Relaxed point defects in SnMg22Te24 (P-42m)

Each is one defect in a periodic cell, named by the atoms that it adds and removes. Nearby atoms may have rearranged, and its site needn't be the most stable one. Unless it was free, the lattice is the bulk crystal's, which may come from another functional.

One interstitial Ag atom (AgMg44Sn2Te48), relaxed in r2SCAN+rVV10 with the lattice free:
95
Lattice="-6.4262 -6.4262 0 -6.4316 6.4316 0 19.2866 -0.008 -38.4702" pbc="T T T"
Sn 6.416 -0.019 -38.187
Te 8.335 1.9 -37.092
Te 10.923 4.488 -37.092
Te 11.246 -1.621 -36.905
Te 14.443 1.577 -36.905
Mg 12.979 -3.25 -35.387
Mg 16.072 -0.156 -35.387
Mg 9.617 0.112 -35.387
Mg 12.71 3.206 -35.387
Te 11.249 -4.852 -33.878
Te 8.014 -1.618 -33.878
Te 14.456 -1.633 -33.68
Te 11.233 1.589 -33.68
Mg 9.631 -3.235 -32.253
Mg 6.416 -0.019 -32.22
Mg 12.844 -0.022 -32.1
Mg 9.629 3.194 -32.085
Te 8.056 -4.81 -30.562
Te 11.206 -1.66 -30.562
Te 4.837 -1.598 -30.542
Te 7.994 1.559 -30.542
Mg 6.436 -3.223 -28.94
Mg 3.212 0.001 -28.94
Mg 9.619 -0.039 -28.94
Mg 6.396 3.184 -28.94
Te 8.025 -1.629 -27.302
Te 4.806 1.59 -27.302
Te 11.239 1.583 -27.349
Te 8.018 4.804 -27.348
Mg 9.631 -3.235 -25.692
Mg 6.416 -0.019 -25.698
Mg 12.844 -0.022 -25.726
Mg 9.629 3.194 -25.734
Te 4.802 -1.633 -24.101
Te 1.586 1.583 -24.096
Te 8.029 1.595 -24.101
Te 4.813 4.81 -24.096
Mg 6.412 -3.236 -22.486
Mg 3.199 -0.023 -22.486
Mg 9.632 -0.016 -22.486
Mg 6.419 3.197 -22.486
Te 4.809 -4.839 -20.866
Te 1.596 -1.626 -20.866
Te 8.022 -1.626 -20.877
Te 4.809 1.587 -20.877
Mg 3.202 -3.232 -19.252
Mg -0.013 -0.017 -19.257
Mg 6.416 -0.019 -19.261
Mg 3.2 3.196 -19.265
Te 1.594 -4.841 -17.642
Te -1.622 -1.625 -17.647
Te 4.811 -1.624 -17.642
Te 1.595 1.592 -17.647
Mg -0.015 -3.231 -16.032
Mg -3.227 -0.018 -16.032
Mg 3.201 -0.015 -16.032
Mg -0.012 3.197 -16.032
Te 1.591 -1.621 -14.419
Te -1.618 1.588 -14.419
Te 4.806 1.591 -14.415
Te 1.594 4.802 -14.415
Mg -0.013 -0.017 -12.798
Mg -3.229 3.199 -12.815
Mg 3.2 3.196 -12.798
Mg -0.016 6.412 -12.808
Te -1.62 -1.623 -11.181
Te -4.833 1.595 -11.199
Te 1.593 1.59 -11.181
Te -1.625 4.803 -11.199
Mg -0.005 -3.235 -9.578
Mg -3.232 -0.008 -9.578
Mg 3.205 -0.025 -9.578
Mg -0.022 3.202 -9.578
Te -1.6 -4.856 -7.967
Te -4.852 -1.604 -7.967
Te 1.599 -1.629 -7.96
Te -1.626 1.596 -7.96
Mg -3.226 -3.23 -6.4
Mg -0.013 -0.017 -6.354
Mg -6.442 -0.014 -6.31
Mg -3.229 3.199 -6.339
Te -4.818 -4.821 -4.772
Te -1.635 -1.638 -4.772
Te -8.06 -1.632 -4.7
Te -4.824 1.604 -4.7
Mg -6.393 -3.219 -3.127
Mg -3.237 -0.063 -3.127
Mg -9.647 0.035 -3.127
Mg -6.491 3.191 -3.127
Te -1.579 1.549 -1.552
Te -4.879 4.849 -1.552
Te -4.685 -1.771 -1.471
Te -8.199 1.743 -1.471
Sn -6.442 -0.014 -0.146
Ag -3.229 3.199 -0.047
